Relaxed structures from a DFT study of an adlayer of Cp on Si-terminated TaSi2(10-12)

They can include metastable forms and reference structures, such as a clean host or a free molecule. Learned potentials proposed many of the starting structures, and made any amorphous part.

A slab (C10H10Si80Ta36), relaxed in rev-vdW-DF2 with the first 60 atoms held:
136
Lattice="14.3049 0 0 -1.4219 14.2341 0 0 0 25" pbc="T T F"
Si 10.787 1.638 6
Si 6.519 2.264 6.038
Si -0.297 5.197 6
Si 9.74 5.822 6.038
Si 2.923 8.755 6
Si 12.961 9.381 6.038
Si 6.144 12.314 6
Si 1.877 12.939 6.038
Si 13.721 0.529 6.488
Si 2.636 4.087 6.488
Si 5.857 7.646 6.488
Si 9.078 11.204 6.488
Ta 8.317 0.564 6.88
Si 4.068 1.101 6.86
Ta 11.538 4.123 6.88
Si 7.289 4.66 6.86
Ta 0.454 7.681 6.88
Si 10.509 8.218 6.86
Ta 3.675 11.24 6.88
Si -0.575 11.777 6.86
Ta 0.257 3.004 7.31
Ta 3.478 6.563 7.31
Ta 6.698 10.121 7.31
Ta 9.919 13.68 7.31
Ta 1.67 0.107 7.74
Ta 4.891 3.665 7.74
Ta 8.112 7.224 7.74
Ta 11.332 10.782 7.74
Si 9.069 3.049 7.759
Si 12.289 6.607 7.759
Si 1.205 10.166 7.759
Si 4.426 13.724 7.759
Si 12.182 1.921 8.132
Si 1.098 5.48 8.132
Si 4.319 9.038 8.132
Si 7.539 12.597 8.132
Si 6.761 2.045 8.581
Si 2.493 2.671 8.62
Si 9.981 5.604 8.581
Si 5.714 6.229 8.62
Si 13.202 9.162 8.581
Si 8.935 9.788 8.62
Si 2.118 12.721 8.581
Si 12.156 13.346 8.62
Si 9.695 0.936 9.069
Si 12.915 4.494 9.069
Si 1.831 8.053 9.069
Si 5.052 11.611 9.069
Si 0.042 1.508 9.442
Si 3.263 5.067 9.442
Si 6.483 8.625 9.442
Si 9.704 12.184 9.442
Ta 4.291 0.971 9.461
Ta 7.512 4.53 9.461
Ta 10.733 8.088 9.461
Ta -0.351 11.647 9.461
Ta 10.536 3.411 9.891
Ta -0.548 6.97 9.891
Ta 2.672 10.528 9.891
Ta 5.893 14.087 9.891
Ta 11.95 0.53 10.316
Si 5.032 3.447 10.305
Ta 0.861 4.075 10.298
Si 8.261 7.004 10.31
Ta 4.088 7.642 10.307
Si 11.477 10.566 10.313
Ta 7.301 11.191 10.305
Si 0.397 14.125 10.306
Si 8.176 2.329 10.699
Si 11.4 5.891 10.709
Si 0.316 9.44 10.697
Si 3.531 13.023 10.69
Si 2.699 2.452 11.238
Si 12.796 3.138 11.184
Si 5.933 6.013 11.23
Si 1.693 6.637 11.176
Si 9.137 9.57 11.246
Si 4.926 10.244 11.193
Si 12.378 13.128 11.227
Si 8.135 13.754 11.175
Si 5.649 1.38 11.685
Si 8.878 4.927 11.703
Si 12.096 8.502 11.682
Si 0.995 12.057 11.709
Ta 0.28 1.4 12.01
Ta 3.492 4.945 12.023
Ta 6.72 8.515 12.021
Ta 9.934 12.061 12.027
Si 10.407 1.899 12.235
Si 13.614 5.476 12.204
Si 2.564 9.013 12.215
Si 5.74 12.596 12.195
Ta 3.311 0.24 12.375
Ta 6.526 3.798 12.371
Ta 9.753 7.359 12.379
Ta 12.97 10.924 12.399
Ta 7.903 0.902 12.84
Ta 0.049 8.015 12.833
Si 12.245 0.137 12.923
Si 1.143 3.781 12.942
Ta 11.127 4.481 12.906
Si 4.384 7.259 12.917
Ta 3.252 11.597 12.868
Si 7.567 10.915 12.952
Si 4.122 2.656 13.234
Si 7.372 6.213 13.237
Si 10.574 9.774 13.235
Si -0.515 13.353 13.248
Si 8.806 3.308 13.537
Si 0.969 10.38 13.534
Si 12.682 2.386 13.55
Si 1.617 6.138 13.569
Si 12.059 6.947 13.563
Si 4.811 9.512 13.589
Si 8.068 13.274 13.572
Si 4.192 14.05 13.574
C 3.768 11.246 15.069
H 12.925 5.032 15.23
C 2.288 10.988 15.2
C 12.256 4.173 15.253
C 4.481 9.932 15.432
C 12.755 2.771 15.459
C 10.901 4.199 15.638
H 1.681 11.809 15.597
H 4.14 12.14 15.579
H 10.302 5.102 15.745
H 13.776 2.622 15.83
C 2.193 9.65 15.859
C 3.408 9.065 15.972
H 5.394 10.027 16.038
C 11.63 2.068 16.091
C 10.548 2.898 16.164
H 1.248 9.202 16.166
H 11.65 1.014 16.366
H 3.581 8.06 16.359
H 9.556 2.624 16.521

A slab (C15H15Si80Ta36), relaxed in rev-vdW-DF2 with the first 60 atoms held:
146
Lattice="14.3049 0 0 -1.4219 14.2341 0 0 0 25" pbc="T T F"
Si 10.787 1.638 6
Si 6.519 2.264 6.038
Si -0.297 5.197 6
Si 9.74 5.822 6.038
Si 2.923 8.755 6
Si 12.961 9.381 6.038
Si 6.144 12.314 6
Si 1.877 12.939 6.038
Si 13.721 0.529 6.488
Si 2.636 4.087 6.488
Si 5.857 7.646 6.488
Si 9.078 11.204 6.488
Ta 8.317 0.564 6.88
Si 4.068 1.101 6.86
Ta 11.538 4.123 6.88
Si 7.289 4.66 6.86
Ta 0.454 7.681 6.88
Si 10.509 8.218 6.86
Ta 3.675 11.24 6.88
Si -0.575 11.777 6.86
Ta 0.257 3.004 7.31
Ta 3.478 6.563 7.31
Ta 6.698 10.121 7.31
Ta 9.919 13.68 7.31
Ta 1.67 0.107 7.74
Ta 4.891 3.665 7.74
Ta 8.112 7.224 7.74
Ta 11.332 10.782 7.74
Si 9.069 3.049 7.759
Si 12.289 6.607 7.759
Si 1.205 10.166 7.759
Si 4.426 13.724 7.759
Si 12.182 1.921 8.132
Si 1.098 5.48 8.132
Si 4.319 9.038 8.132
Si 7.539 12.597 8.132
Si 6.761 2.045 8.581
Si 2.493 2.671 8.62
Si 9.981 5.604 8.581
Si 5.714 6.229 8.62
Si 13.202 9.162 8.581
Si 8.935 9.788 8.62
Si 2.118 12.721 8.581
Si 12.156 13.346 8.62
Si 9.695 0.936 9.069
Si 12.915 4.494 9.069
Si 1.831 8.053 9.069
Si 5.052 11.611 9.069
Si 0.042 1.508 9.442
Si 3.263 5.067 9.442
Si 6.483 8.625 9.442
Si 9.704 12.184 9.442
Ta 4.291 0.971 9.461
Ta 7.512 4.53 9.461
Ta 10.733 8.088 9.461
Ta -0.351 11.647 9.461
Ta 10.536 3.411 9.891
Ta -0.548 6.97 9.891
Ta 2.672 10.528 9.891
Ta 5.893 14.087 9.891
Ta 11.95 0.517 10.305
Si 5.03 3.448 10.302
Ta 0.861 4.075 10.301
Si 8.269 7.016 10.309
Ta 4.087 7.649 10.314
Si 11.48 10.564 10.305
Ta 7.308 11.216 10.333
Si 0.392 14.122 10.305
Si 8.178 2.327 10.707
Si 11.411 5.865 10.73
Si 0.322 9.449 10.693
Si 3.529 13.011 10.708
Si 2.699 2.464 11.245
Si 12.773 3.11 11.197
Si 5.935 6.01 11.205
Si 1.695 6.637 11.179
Si 9.165 9.563 11.215
Si 4.938 10.26 11.188
Si 12.383 13.135 11.214
Si 8.163 13.824 11.206
Si 5.659 1.386 11.686
Si 8.909 4.949 11.666
Si 12.106 8.52 11.673
Si 1.007 12.056 11.711
Ta 0.286 1.405 12.011
Ta 3.496 4.948 12.024
Ta 6.719 8.502 12.012
Ta 9.948 12.075 12.007
Si 10.405 1.923 12.171
Si 13.606 5.503 12.221
Si 2.545 9.011 12.234
Si 5.727 12.583 12.219
Ta 3.299 0.253 12.37
Ta 6.533 3.809 12.357
Ta 9.774 7.362 12.384
Ta 12.963 10.927 12.383
Ta 0.057 8.041 12.812
Si 12.297 0.16 12.948
Ta 7.91 0.926 12.917
Si 1.12 3.811 12.945
Si 4.42 7.22 12.922
Si 7.658 10.772 12.948
Ta 3.261 11.597 12.902
Ta 11.142 4.484 12.96
Si 4.141 2.659 13.235
Si 7.368 6.219 13.212
Si 10.567 9.781 13.244
Si -0.536 13.351 13.245
Si 8.806 3.37 13.484
Si 4.776 9.47 13.538
Si 0.942 10.419 13.526
Si 4.153 14.063 13.538
Si 12.703 2.493 13.552
Si 1.638 6.171 13.579
Si 7.991 13.02 13.552
Si 12.07 6.939 13.663
H 9.994 1.49 14.985
C 9.276 0.696 15.187
C 4.281 11.233 15.23
H 4.935 12.101 15.234
H 13.062 4.785 15.423
C 4.811 9.842 15.447
C 12.118 5.324 15.464
C 8.275 13.519 15.451
C 2.923 11.234 15.612
C 7.98 0.854 15.709
C 10.84 4.759 15.663
C 12.01 6.781 15.682
H 2.31 12.127 15.732
H 9.324 13.305 15.687
H 7.431 1.791 15.768
H 10.659 3.698 15.807
H 5.83 9.716 15.834
C 9.939 5.82 16.035
C 10.631 7.008 16.083
H 12.848 7.347 16.092
C 3.696 9.118 16.074
C 2.596 9.926 16.142
H 8.872 5.694 16.212
H 10.207 7.99 16.286
C 7.202 12.957 16.268
H 3.736 8.066 16.355
C 6.187 13.871 16.384
H 1.611 9.631 16.501
H 7.197 11.935 16.646
H 5.232 13.713 16.884

A slab (C15H15Si80Ta36), relaxed in rev-vdW-DF2 with the first 60 atoms held:
146
Lattice="14.3049 0 0 -1.4219 14.2341 0 0 0 25" pbc="T T F"
Si 10.787 1.638 6
Si 6.519 2.264 6.038
Si -0.297 5.197 6
Si 9.74 5.822 6.038
Si 2.923 8.755 6
Si 12.961 9.381 6.038
Si 6.144 12.314 6
Si 1.877 12.939 6.038
Si 13.721 0.529 6.488
Si 2.636 4.087 6.488
Si 5.857 7.646 6.488
Si 9.078 11.204 6.488
Ta 8.317 0.564 6.88
Si 4.068 1.101 6.86
Ta 11.538 4.123 6.88
Si 7.289 4.66 6.86
Ta 0.454 7.681 6.88
Si 10.509 8.218 6.86
Ta 3.675 11.24 6.88
Si -0.575 11.777 6.86
Ta 0.257 3.004 7.31
Ta 3.478 6.563 7.31
Ta 6.698 10.121 7.31
Ta 9.919 13.68 7.31
Ta 1.67 0.107 7.74
Ta 4.891 3.665 7.74
Ta 8.112 7.224 7.74
Ta 11.332 10.782 7.74
Si 9.069 3.049 7.759
Si 12.289 6.607 7.759
Si 1.205 10.166 7.759
Si 4.426 13.724 7.759
Si 12.182 1.921 8.132
Si 1.098 5.48 8.132
Si 4.319 9.038 8.132
Si 7.539 12.597 8.132
Si 6.761 2.045 8.581
Si 2.493 2.671 8.62
Si 9.981 5.604 8.581
Si 5.714 6.229 8.62
Si 13.202 9.162 8.581
Si 8.935 9.788 8.62
Si 2.118 12.721 8.581
Si 12.156 13.346 8.62
Si 9.695 0.936 9.069
Si 12.915 4.494 9.069
Si 1.831 8.053 9.069
Si 5.052 11.611 9.069
Si 0.042 1.508 9.442
Si 3.263 5.067 9.442
Si 6.483 8.625 9.442
Si 9.704 12.184 9.442
Ta 4.291 0.971 9.461
Ta 7.512 4.53 9.461
Ta 10.733 8.088 9.461
Ta -0.351 11.647 9.461
Ta 10.536 3.411 9.891
Ta -0.548 6.97 9.891
Ta 2.672 10.528 9.891
Ta 5.893 14.087 9.891
Ta 11.945 0.512 10.292
Si 5.033 3.447 10.303
Ta 0.862 4.071 10.293
Si 8.275 7.017 10.329
Ta 4.085 7.641 10.299
Si 11.49 10.566 10.318
Ta 7.312 11.213 10.325
Si 0.392 14.129 10.3
Si 8.181 2.326 10.71
Si 11.404 5.892 10.698
Si 0.312 9.435 10.689
Si 3.527 13.021 10.689
Si 2.698 2.459 11.238
Si 12.778 3.075 11.161
Si 5.922 5.992 11.198
Si 1.695 6.635 11.172
Si 4.919 10.243 11.186
Si 12.373 13.142 11.242
Si 8.144 13.824 11.181
Si 9.126 9.559 11.322
Si 5.664 1.379 11.678
Si 8.874 4.941 11.68
Si 1.007 12.068 11.711
Si 12.068 8.473 11.767
Ta 0.279 1.402 12.025
Ta 3.492 4.942 12.016
Ta 6.687 8.496 12.014
Ta 9.941 12.111 11.985
Si 10.387 1.933 12.197
Si 13.645 5.45 12.167
Si 2.561 9.005 12.2
Si 5.726 12.595 12.223
Ta 3.302 0.248 12.363
Ta 6.531 3.793 12.368
Ta 12.998 10.928 12.378
Ta 9.749 7.323 12.453
Ta 11.132 4.459 12.825
Ta 0.05 8.005 12.822
Si 12.212 0.262 12.928
Ta 7.907 0.932 12.921
Si 1.151 3.777 12.945
Si 4.379 7.24 12.909
Si 7.507 10.864 12.924
Ta 3.26 11.59 12.875
Si 4.149 2.652 13.227
Si 7.286 6.199 13.22
Si 10.665 9.939 13.262
Si -0.527 13.346 13.255
Si 0.971 10.368 13.516
Si 4.149 14.058 13.532
Si 12.765 2.642 13.563
Si 8.837 3.417 13.569
Si 1.607 6.12 13.567
Si 12.139 6.789 13.578
Si 4.775 9.482 13.586
Si 8.07 13.087 13.563
H 8.156 8.495 14.722
C 9.197 8.436 15.02
H 9.894 1.504 15.112
C 3.742 11.19 15.071
C 9.191 0.681 15.236
C 10.086 9.619 15.157
C 2.258 10.946 15.187
C 4.443 9.873 15.437
H 9.633 10.584 15.423
C 8.214 13.503 15.479
C 9.825 7.354 15.62
H 1.658 11.771 15.591
H 4.114 12.081 15.58
C 7.861 0.789 15.678
H 9.425 6.343 15.685
H 7.298 1.717 15.753
C 2.149 9.605 15.839
H 9.246 13.328 15.808
C 3.358 9.01 15.959
C 11.218 9.144 15.95
H 1.198 9.156 16.128
H 5.349 9.956 16.055
C 11.073 7.798 16.185
H 12.074 9.76 16.223
C 7.097 12.884 16.201
H 3.519 8 16.339
C 6.059 13.77 16.287
H 7.092 11.848 16.541
H 11.784 7.158 16.706
H 5.083 13.578 16.731

A slab (C15H15Si80Ta36), relaxed in rev-vdW-DF2 with the first 60 atoms held:
146
Lattice="14.3049 0 0 -1.4219 14.2341 0 0 0 25" pbc="T T F"
Si 10.787 1.638 6
Si 6.519 2.264 6.038
Si -0.297 5.197 6
Si 9.74 5.822 6.038
Si 2.923 8.755 6
Si 12.961 9.381 6.038
Si 6.144 12.314 6
Si 1.877 12.939 6.038
Si 13.721 0.529 6.488
Si 2.636 4.087 6.488
Si 5.857 7.646 6.488
Si 9.078 11.204 6.488
Ta 8.317 0.564 6.88
Si 4.068 1.101 6.86
Ta 11.538 4.123 6.88
Si 7.289 4.66 6.86
Ta 0.454 7.681 6.88
Si 10.509 8.218 6.86
Ta 3.675 11.24 6.88
Si -0.575 11.777 6.86
Ta 0.257 3.004 7.31
Ta 3.478 6.563 7.31
Ta 6.698 10.121 7.31
Ta 9.919 13.68 7.31
Ta 1.67 0.107 7.74
Ta 4.891 3.665 7.74
Ta 8.112 7.224 7.74
Ta 11.332 10.782 7.74
Si 9.069 3.049 7.759
Si 12.289 6.607 7.759
Si 1.205 10.166 7.759
Si 4.426 13.724 7.759
Si 12.182 1.921 8.132
Si 1.098 5.48 8.132
Si 4.319 9.038 8.132
Si 7.539 12.597 8.132
Si 6.761 2.045 8.581
Si 2.493 2.671 8.62
Si 9.981 5.604 8.581
Si 5.714 6.229 8.62
Si 13.202 9.162 8.581
Si 8.935 9.788 8.62
Si 2.118 12.721 8.581
Si 12.156 13.346 8.62
Si 9.695 0.936 9.069
Si 12.915 4.494 9.069
Si 1.831 8.053 9.069
Si 5.052 11.611 9.069
Si 0.042 1.508 9.442
Si 3.263 5.067 9.442
Si 6.483 8.625 9.442
Si 9.704 12.184 9.442
Ta 4.291 0.971 9.461
Ta 7.512 4.53 9.461
Ta 10.733 8.088 9.461
Ta -0.351 11.647 9.461
Ta 10.536 3.411 9.891
Ta -0.548 6.97 9.891
Ta 2.672 10.528 9.891
Ta 5.893 14.087 9.891
Ta 11.951 0.533 10.316
Si 5.052 3.454 10.307
Ta 0.874 4.073 10.301
Si 8.261 7.006 10.301
Ta 4.081 7.628 10.297
Si 11.486 10.571 10.31
Ta 7.306 11.186 10.293
Si 0.406 14.122 10.307
Si 8.186 2.321 10.692
Si 11.4 5.888 10.701
Si 0.325 9.422 10.729
Si 3.544 13.011 10.684
Si 12.802 3.135 11.178
Si 5.933 6.031 11.238
Si 1.671 6.671 11.189
Si 9.143 9.576 11.235
Si 4.919 10.175 11.173
Si 12.376 13.117 11.207
Si 8.143 13.761 11.183
Si 2.696 2.43 11.301
Si 8.89 4.938 11.704
Si 12.127 8.501 11.675
Si 1.014 12.078 11.664
Si 5.627 1.363 11.773
Ta 0.287 1.396 12.012
Ta 3.498 5.008 11.988
Ta 6.733 8.52 12.025
Ta 9.942 12.065 12.027
Si 10.408 1.883 12.232
Si 13.623 5.471 12.204
Si 2.514 9.04 12.216
Si 5.801 12.561 12.164
Ta 6.559 3.809 12.356
Ta 9.759 7.365 12.359
Ta 13.001 10.916 12.38
Ta 3.336 0.181 12.457
Ta 7.919 0.914 12.82
Ta 3.277 11.59 12.774
Si 12.275 0.116 12.927
Si 1.117 3.79 12.928
Ta 11.137 4.469 12.895
Si 4.359 7.399 12.941
Si 7.598 10.908 12.941
Ta 0.059 8.048 12.965
Si 4.211 2.863 13.211
Si 7.36 6.221 13.239
Si 10.588 9.778 13.217
Si -0.575 13.34 13.244
Si 12.665 2.362 13.546
Si 8.824 3.303 13.524
Si 12.032 6.907 13.5
Si 1.694 6.122 13.564
Si 4.896 9.76 13.585
Si 8.059 13.271 13.589
Si 0.995 10.506 13.655
Si 4.236 13.867 13.695
C 3.92 0.61 14.777
H 2.981 0.025 14.872
C 3.863 2.108 14.986
C 12.261 4.169 15.239
H 12.938 5.022 15.201
H 2.864 2.487 15.272
H 2.031 8.38 15.415
C 12.751 2.766 15.456
C 1.083 8.911 15.466
C 5.099 0.108 15.562
C 10.906 4.208 15.623
C -0.194 8.335 15.648
H 10.309 5.113 15.721
C 0.964 10.361 15.695
H 13.772 2.61 15.825
H -0.367 7.273 15.788
C 4.973 2.405 15.928
C 13.203 9.388 16.025
C 11.623 2.075 16.095
C -0.415 10.58 16.09
H 1.802 10.939 16.087
H 3.61 13.392 16.105
C 5.66 1.28 16.241
C 10.545 2.913 16.159
H 12.136 9.256 16.196
H 5.223 3.414 16.257
H -0.848 11.557 16.298
H 11.634 1.022 16.375
H 9.55 2.647 16.514
H 6.532 1.233 16.894

A slab (C15H15Si80Ta36), relaxed in rev-vdW-DF2 with the first 60 atoms held:
146
Lattice="14.3049 0 0 -1.4219 14.2341 0 0 0 25" pbc="T T F"
Si 10.787 1.638 6
Si 6.519 2.264 6.038
Si -0.297 5.197 6
Si 9.74 5.822 6.038
Si 2.923 8.755 6
Si 12.961 9.381 6.038
Si 6.144 12.314 6
Si 1.877 12.939 6.038
Si 13.721 0.529 6.488
Si 2.636 4.087 6.488
Si 5.857 7.646 6.488
Si 9.078 11.204 6.488
Ta 8.317 0.564 6.88
Si 4.068 1.101 6.86
Ta 11.538 4.123 6.88
Si 7.289 4.66 6.86
Ta 0.454 7.681 6.88
Si 10.509 8.218 6.86
Ta 3.675 11.24 6.88
Si -0.575 11.777 6.86
Ta 0.257 3.004 7.31
Ta 3.478 6.563 7.31
Ta 6.698 10.121 7.31
Ta 9.919 13.68 7.31
Ta 1.67 0.107 7.74
Ta 4.891 3.665 7.74
Ta 8.112 7.224 7.74
Ta 11.332 10.782 7.74
Si 9.069 3.049 7.759
Si 12.289 6.607 7.759
Si 1.205 10.166 7.759
Si 4.426 13.724 7.759
Si 12.182 1.921 8.132
Si 1.098 5.48 8.132
Si 4.319 9.038 8.132
Si 7.539 12.597 8.132
Si 6.761 2.045 8.581
Si 2.493 2.671 8.62
Si 9.981 5.604 8.581
Si 5.714 6.229 8.62
Si 13.202 9.162 8.581
Si 8.935 9.788 8.62
Si 2.118 12.721 8.581
Si 12.156 13.346 8.62
Si 9.695 0.936 9.069
Si 12.915 4.494 9.069
Si 1.831 8.053 9.069
Si 5.052 11.611 9.069
Si 0.042 1.508 9.442
Si 3.263 5.067 9.442
Si 6.483 8.625 9.442
Si 9.704 12.184 9.442
Ta 4.291 0.971 9.461
Ta 7.512 4.53 9.461
Ta 10.733 8.088 9.461
Ta -0.351 11.647 9.461
Ta 10.536 3.411 9.891
Ta -0.548 6.97 9.891
Ta 2.672 10.528 9.891
Ta 5.893 14.087 9.891
Ta 11.95 0.517 10.305
Si 5.03 3.448 10.302
Ta 0.861 4.075 10.3
Si 8.269 7.016 10.309
Ta 4.087 7.648 10.313
Si 11.48 10.564 10.305
Ta 7.307 11.216 10.333
Si 0.392 14.122 10.305
Si 8.178 2.327 10.707
Si 11.411 5.865 10.73
Si 0.323 9.449 10.693
Si 3.529 13.011 10.708
Si 2.699 2.465 11.246
Si 12.773 3.11 11.197
Si 5.935 6.009 11.205
Si 1.694 6.636 11.179
Si 9.164 9.563 11.215
Si 4.938 10.259 11.188
Si 12.382 13.135 11.214
Si 8.163 13.824 11.206
Si 5.659 1.386 11.686
Si 8.909 4.949 11.666
Si 12.106 8.52 11.672
Si 1.007 12.056 11.711
Ta 0.286 1.405 12.011
Ta 3.496 4.948 12.024
Ta 6.719 8.501 12.013
Ta 9.947 12.075 12.007
Si 10.405 1.923 12.172
Si 13.606 5.503 12.221
Si 2.545 9.01 12.235
Si 5.727 12.582 12.22
Ta 3.298 0.253 12.37
Ta 6.533 3.809 12.357
Ta 9.774 7.361 12.384
Ta 12.963 10.927 12.382
Ta 0.057 8.04 12.811
Si 12.297 0.16 12.948
Ta 7.909 0.926 12.917
Si 1.12 3.811 12.945
Si 4.419 7.221 12.922
Si 7.657 10.771 12.948
Ta 3.261 11.597 12.901
Ta 11.142 4.484 12.96
Si 4.141 2.658 13.235
Si 7.368 6.219 13.212
Si 10.567 9.781 13.245
Si -0.537 13.351 13.245
Si 8.806 3.37 13.485
Si 4.775 9.47 13.539
Si 0.942 10.419 13.524
Si 4.152 14.062 13.537
Si 12.703 2.493 13.551
Si 1.639 6.172 13.578
Si 7.991 13.02 13.551
Si 12.069 6.939 13.664
H 9.991 1.486 14.987
C 9.272 0.693 15.188
C 4.268 11.23 15.232
H 4.922 12.098 15.244
H 13.072 4.789 15.417
C 4.796 9.838 15.449
C 12.125 5.324 15.461
C 8.27 13.515 15.45
C 2.908 11.231 15.608
C 7.975 0.851 15.707
C 10.85 4.754 15.661
C 12.012 6.78 15.682
H 2.297 12.124 15.729
H 9.318 13.301 15.691
H 7.426 1.788 15.766
H 10.673 3.692 15.804
H 5.812 9.713 15.846
C 9.945 5.81 16.038
C 10.632 7.001 16.087
H 12.848 7.349 16.093
C 3.678 9.113 16.069
C 2.578 9.922 16.134
H 8.88 5.679 16.217
H 10.205 7.98 16.292
H 3.714 8.06 16.347
C 7.193 12.953 16.264
C 6.179 13.867 16.379
H 1.591 9.628 16.488
H 7.186 11.93 16.64
H 5.223 13.709 16.877

A slab (C20H20Si80Ta36), relaxed in rev-vdW-DF2 with the first 60 atoms held:
156
Lattice="14.3049 0 0 -1.4219 14.2341 0 0 0 25" pbc="T T F"
Si 10.787 1.638 6
Si 6.519 2.264 6.038
Si -0.297 5.197 6
Si 9.74 5.822 6.038
Si 2.923 8.755 6
Si 12.961 9.381 6.038
Si 6.144 12.314 6
Si 1.877 12.939 6.038
Si 13.721 0.529 6.488
Si 2.636 4.087 6.488
Si 5.857 7.646 6.488
Si 9.078 11.204 6.488
Ta 8.317 0.564 6.88
Si 4.068 1.101 6.86
Ta 11.538 4.123 6.88
Si 7.289 4.66 6.86
Ta 0.454 7.681 6.88
Si 10.509 8.218 6.86
Ta 3.675 11.24 6.88
Si -0.575 11.777 6.86
Ta 0.257 3.004 7.31
Ta 3.478 6.563 7.31
Ta 6.698 10.121 7.31
Ta 9.919 13.68 7.31
Ta 1.67 0.107 7.74
Ta 4.891 3.665 7.74
Ta 8.112 7.224 7.74
Ta 11.332 10.782 7.74
Si 9.069 3.049 7.759
Si 12.289 6.607 7.759
Si 1.205 10.166 7.759
Si 4.426 13.724 7.759
Si 12.182 1.921 8.132
Si 1.098 5.48 8.132
Si 4.319 9.038 8.132
Si 7.539 12.597 8.132
Si 6.761 2.045 8.581
Si 2.493 2.671 8.62
Si 9.981 5.604 8.581
Si 5.714 6.229 8.62
Si 13.202 9.162 8.581
Si 8.935 9.788 8.62
Si 2.118 12.721 8.581
Si 12.156 13.346 8.62
Si 9.695 0.936 9.069
Si 12.915 4.494 9.069
Si 1.831 8.053 9.069
Si 5.052 11.611 9.069
Si 0.042 1.508 9.442
Si 3.263 5.067 9.442
Si 6.483 8.625 9.442
Si 9.704 12.184 9.442
Ta 4.291 0.971 9.461
Ta 7.512 4.53 9.461
Ta 10.733 8.088 9.461
Ta -0.351 11.647 9.461
Ta 10.536 3.411 9.891
Ta -0.548 6.97 9.891
Ta 2.672 10.528 9.891
Ta 5.893 14.087 9.891
Ta 11.95 0.52 10.295
Si 5.035 3.452 10.3
Ta 0.861 4.074 10.297
Si 8.27 7.018 10.309
Ta 4.088 7.648 10.316
Si 11.472 10.562 10.293
Ta 7.306 11.218 10.329
Si 0.406 14.141 10.302
Si 8.183 2.327 10.707
Si 11.41 5.862 10.733
Si 0.332 9.438 10.685
Si 3.536 13.002 10.704
Si 2.706 2.472 11.243
Si 12.764 3.106 11.185
Si 5.938 6.01 11.203
Si 1.698 6.639 11.176
Si 9.159 9.568 11.231
Si 4.936 10.261 11.188
Si 8.162 13.822 11.196
Si 12.341 13.143 11.264
Si 5.675 1.39 11.682
Si 8.916 4.948 11.664
Si 12.108 8.51 11.664
Si 1.02 12.041 11.725
Ta 0.29 1.432 11.996
Ta 3.5 4.949 12.024
Ta 6.719 8.504 12.012
Ta 9.948 12.078 12.007
Si 10.411 1.92 12.18
Si 13.61 5.503 12.218
Si 2.537 9.02 12.233
Si 5.736 12.585 12.223
Ta 3.325 0.253 12.341
Ta 12.975 10.901 12.328
Ta 6.54 3.81 12.353
Ta 9.772 7.362 12.385
Ta 0.058 8.042 12.811
Si 12.27 0.201 12.941
Ta 7.922 0.93 12.92
Si 1.125 3.816 12.946
Si 4.424 7.217 12.925
Si 7.623 10.796 12.94
Ta 3.263 11.608 12.915
Ta 11.152 4.482 12.965
Si 4.143 2.653 13.235
Si 7.373 6.223 13.209
Si 10.604 9.791 13.234
Si -0.485 13.433 13.267
Si 8.814 3.375 13.488
Si 4.766 9.464 13.534
Si 0.932 10.409 13.541
Si 4.162 14.069 13.534
Si 12.788 2.558 13.55
Si 1.646 6.179 13.575
Si 8.019 13.04 13.556
Si 12.068 6.938 13.656
H 10.014 1.488 14.991
C 9.291 0.699 15.196
C 4.345 11.234 15.247
H 5.02 12.083 15.204
C -0.685 13.421 15.258
H 13.085 4.816 15.42
C 4.837 9.831 15.449
C 12.134 5.342 15.464
H 11.595 12.416 15.509
H -0.038 12.573 15.535
C 8.278 13.518 15.461
H 2.144 0.952 15.585
C 1.149 0.533 15.729
C 7.992 0.866 15.708
C 10.863 4.763 15.668
C 12.01 6.799 15.675
C 2.999 11.274 15.656
H 9.32 13.294 15.709
C 12.2 13.309 15.666
H 7.45 1.808 15.765
H 10.693 3.699 15.811
H 5.861 9.671 15.809
H 2.412 12.184 15.769
C 9.951 5.814 16.039
C 10.628 7.011 16.078
H 12.841 7.376 16.084
C 3.716 9.135 16.093
H 8.886 5.677 16.218
C 2.641 9.976 16.184
C 13.241 0.252 16.252
C 0.066 1.157 16.279
H 10.192 7.989 16.276
C 7.194 12.964 16.271
H 3.729 8.081 16.367
C 6.186 13.885 16.381
H 12.25 0.487 16.642
H 1.653 9.709 16.557
H 7.179 11.942 16.648
H 0.046 2.172 16.675
H 5.226 13.733 16.872
